Relaxed crystal structures

W15Ga (Pm-3m), relaxed in r2SCAN:
{"group": "Pm-3m", "cell": {"a": 6.325}, "sites": [["Ga", "1a", 0, 0, 0], ["W", "1b", 0.5, 0.5, 0.5], ["W", "3c", 0, 0.5, 0.5], ["W", "3d", 0.5, 0, 0], ["W", "8g", 0.2516, 0.2516, 0.2516]]}

W3ReGa (P4/nmm), relaxed in r2SCAN:
{"group": "P4/nmm", "origin": 2, "cell": {"a": 3.169, "c": 15.227}, "sites": [["Ga", "2c", 0.25, 0.25, 0.0468], ["Re", "2c", 0.25, 0.25, 0.8591], ["W", "2c", 0.25, 0.25, 0.2395], ["W", "2c", 0.25, 0.25, 0.6548], ["W", "2c", 0.25, 0.25, 0.4469]]}

W2OsGa (P4/nmm), relaxed in r2SCAN:
{"group": "P4/nmm", "origin": 2, "cell": {"a": 3.152, "c": 12.068}, "sites": [["Ga", "2c", 0.25, 0.25, 0.0608], ["Os", "2c", 0.25, 0.25, 0.8291], ["W", "2c", 0.25, 0.25, 0.3064], ["W", "2c", 0.25, 0.25, 0.5654]]}

W6GeSi (P4mm), relaxed in r2SCAN:
{"group": "P4mm", "cell": {"a": 3.196, "c": 11.936}, "sites": [["Ge", "1a", 0, 0, 0.0612], ["W", "1b", 0.5, 0.5, 0.1724], ["W", "1a", 0, 0, 0.306], ["W", "1b", 0.5, 0.5, 0.4371], ["W", "1a", 0, 0, 0.567], ["W", "1b", 0.5, 0.5, 0.6976], ["W", "1a", 0, 0, 0.833], ["Si", "1b", 0.5, 0.5, 0.937]]}

TaW2Pd (P4/nmm), relaxed in r2SCAN:
{"group": "P4/nmm", "origin": 2, "cell": {"a": 3.215, "c": 12.45}, "sites": [["Pd", "2c", 0.25, 0.25, 0.0658], ["Ta", "2c", 0.25, 0.25, 0.8206], ["W", "2c", 0.25, 0.25, 0.3123], ["W", "2c", 0.25, 0.25, 0.565]]}

TaW2Pt (P4/nmm), relaxed in r2SCAN:
{"group": "P4/nmm", "origin": 2, "cell": {"a": 3.242, "c": 12.387}, "sites": [["Pt", "2c", 0.25, 0.25, 0.0692], ["Ta", "2c", 0.25, 0.25, 0.8221], ["W", "2c", 0.25, 0.25, 0.3127], ["W", "2c", 0.25, 0.25, 0.565]]}

Ta2W4PdAu (Pmma), relaxed in r2SCAN:
{"group": "Pmma", "cell": {"a": 4.573, "b": 4.571, "c": 12.53}, "sites": [["Pd", "2e", 0.25, 0, 0.0692], ["Au", "2f", 0.25, 0.5, 0.938], ["Ta", "2e", 0.25, 0, 0.816], ["Ta", "2f", 0.25, 0.5, 0.1842], ["W", "2e", 0.25, 0, 0.3145], ["W", "2f", 0.25, 0.5, 0.6866], ["W", "2e", 0.25, 0, 0.5648], ["W", "2f", 0.25, 0.5, 0.436]]}

TaW2Pd (P4/mmm), relaxed in r2SCAN:
{"group": "P4/mmm", "cell": {"a": 3.223, "c": 24.766}, "sites": [["Ta", "1a", 0, 0, 0], ["Pd", "2h", 0.5, 0.5, 0.0569], ["Pd", "2g", 0, 0, 0.1216], ["Ta", "2h", 0.5, 0.5, 0.1788], ["W", "2g", 0, 0, 0.2451], ["W", "2h", 0.5, 0.5, 0.3072], ["W", "2g", 0, 0, 0.3721], ["W", "2h", 0.5, 0.5, 0.4337], ["Ta", "1b", 0, 0, 0.5]]}

TaW2Pd (P42/mmc), relaxed in r2SCAN:
{"group": "P4_2/mmc", "cell": {"a": 5.037, "c": 5.071}, "sites": [["Pd", "2c", 0, 0.5, 0], ["Ta", "2e", 0, 0, 0.25], ["W", "4k", 0.2492, 0.5, 0.5]]}
